Relaxed structures: P4/nmm LiOH(001) on R-3c TeO3(01-12)

2 cells of LiOH(001) on 1 of TeO3(01-12), with [1-10] along [2-1-10]; the film is strained by +4.5% and −1.5% in the plane and −1.1% along its normal. The learned potential PET-MAD placed the film on the substrate, for up to three pairs of terminations. DFT then relaxed up to 6 Å on each side of the interface, with the rest of the substrate held and the rest of the film rigid, and the same atoms of each slab alone.

The interface (20 H, 20 Li, 56 O and 12 Te atoms), relaxed in r2SCAN+rVV10:
108
Lattice="4.883 0 0 0 5.1811 0 0 0 56" pbc="T T F"
O 1.808 4.127 7.251
O 3.468 2.418 8.422
O 4.136 5.045 8.525
Te 2.454 4.055 8.926
Te 4.869 1.45 9.275
O 1.648 0.573 9.56
O 0.911 3.06 9.655
O 3.135 3.898 10.792
O 4.087 1.294 10.959
O 1.568 2.102 12.134
O 0.856 4.711 12.118
Te 2.444 3.747 12.628
Te 0.004 1.151 12.707
O 3.319 0.186 13.183
O 4.005 2.777 13.183
O 0.686 1.013 14.458
O 1.755 3.604 14.458
O 3.319 1.84 15.733
O 4.005 4.431 15.733
Te 0 0.869 16.232
Te 2.442 3.459 16.232
O 0.877 2.487 16.731
O 1.564 5.078 16.731
O 4.196 0.724 18.006
O 3.128 3.314 18.006
O 1.564 1.551 19.281
O 0.877 4.141 19.281
Te 0 0.579 19.78
Te 2.442 3.17 19.78
O 4.005 2.198 20.279
O 3.319 4.788 20.279
O 0.686 0.434 21.554
O 1.755 3.025 21.554
O 3.319 1.261 22.829
O 4.005 3.852 22.829
Te 2.443 2.883 23.306
Te 4.88 0.289 23.37
O 0.884 1.922 23.846
O 1.573 4.493 23.863
O 3.191 2.741 25.072
O 4.202 0.146 25.177
O 1.539 0.967 26.343
O 0.8 3.473 26.431
Te 2.447 2.576 26.77
Te 0.006 5.159 27.025
O 3.235 4.163 27.456
O 3.876 1.59 27.551
O 0.666 5.073 28.701
H 0.745 3.27 29.405
H 2.713 5.072 29.408
Li 4.699 1.033 30.205
O 0.817 2.686 30.172
O 3.079 0.015 30.292
Li 2.043 1.432 31.102
Li 4.312 3.869 31.052
Li 1.895 3.986 31.218
O 0.655 0.127 31.747
O 3.062 2.762 32.019
H 0.319 0.348 32.623
H 3.571 2.494 32.789
H 3.141 5.12 33.223
H 1.192 2.675 33.264
O 3.293 0.055 34.166
O 0.852 2.646 34.166
Li 2.071 1.35 34.987
Li 4.513 1.351 34.989
Li 2.072 3.941 34.989
Li 4.513 3.94 34.987
O 0.851 0.056 35.809
O 3.292 2.646 35.809
H 0.85 0.056 36.773
H 3.292 2.647 36.773
H 3.294 0.056 37.241
H 0.853 2.647 37.241
O 3.293 0.055 38.206
O 0.852 2.646 38.206
Li 2.071 1.35 39.027
Li 4.513 1.351 39.029
Li 2.072 3.941 39.029
Li 4.513 3.94 39.027
O 0.851 0.056 39.849
O 3.292 2.646 39.849
H 0.85 0.056 40.813
H 3.292 2.647 40.813
H 3.294 0.056 41.281
H 0.853 2.647 41.281
O 3.293 0.055 42.245
O 0.852 2.646 42.245
Li 2.071 1.35 43.066
Li 4.513 1.351 43.068
Li 2.072 3.941 43.068
Li 4.513 3.94 43.066
O 0.851 0.056 43.888
O 3.292 2.646 43.888
H 0.841 0.053 44.848
H 3.283 2.644 44.848
H 3.285 0.044 45.299
H 0.844 2.635 45.299
O 3.297 0.049 46.26
O 0.856 2.64 46.26
Li 2.074 1.344 47.079
Li 4.516 1.345 47.08
Li 2.074 3.935 47.08
Li 4.515 3.935 47.079
O 0.855 0.049 47.899
O 3.296 2.64 47.899
H 0.852 0.044 48.856
H 3.294 2.635 48.856

The strained slab of P4/nmm LiOH(001) alone (20 H, 20 Li and 20 O atoms), relaxed in r2SCAN+rVV10:
60
Lattice="4.883 0 0 0 5.1811 0 0 0 33.6" pbc="T T F"
H 3.272 0.091 6.969
H 0.831 2.681 6.969
O 3.273 0.095 7.926
O 0.831 2.685 7.926
Li 2.051 1.39 8.745
Li 4.493 1.39 8.747
Li 2.051 3.981 8.747
Li 4.493 3.981 8.745
O 0.832 0.095 9.565
O 3.274 2.686 9.565
H 0.821 0.09 10.525
H 3.263 2.681 10.525
H 3.267 0.102 10.981
H 0.826 2.692 10.981
O 3.275 0.103 11.941
O 0.834 2.694 11.941
Li 2.054 1.398 12.762
Li 4.495 1.398 12.764
Li 2.054 3.989 12.764
Li 4.495 3.988 12.762
O 0.833 0.103 13.584
O 3.275 2.694 13.584
H 0.832 0.104 14.548
H 3.274 2.695 14.548
H 3.276 0.104 15.016
H 0.835 2.694 15.016
O 3.275 0.103 15.98
O 0.834 2.694 15.98
Li 2.054 1.398 16.801
Li 4.495 1.398 16.803
Li 2.054 3.989 16.803
Li 4.495 3.988 16.801
O 0.833 0.103 17.624
O 3.275 2.694 17.624
H 0.832 0.104 18.588
H 3.274 2.695 18.588
H 3.276 0.104 19.056
H 0.835 2.694 19.056
O 3.275 0.103 20.02
O 0.834 2.694 20.02
Li 2.054 1.398 20.841
Li 4.495 1.398 20.843
Li 2.054 3.989 20.843
Li 4.495 3.988 20.841
O 0.833 0.103 21.663
O 3.275 2.694 21.663
H 0.824 0.101 22.623
H 3.265 2.692 22.623
H 3.268 0.092 23.074
H 0.826 2.683 23.074
O 3.279 0.097 24.034
O 0.838 2.688 24.034
Li 2.056 1.392 24.854
Li 4.498 1.393 24.855
Li 2.057 3.983 24.855
Li 4.497 3.983 24.854
O 0.837 0.097 25.674
O 3.279 2.688 25.674
H 0.835 0.092 26.631
H 3.276 2.682 26.631
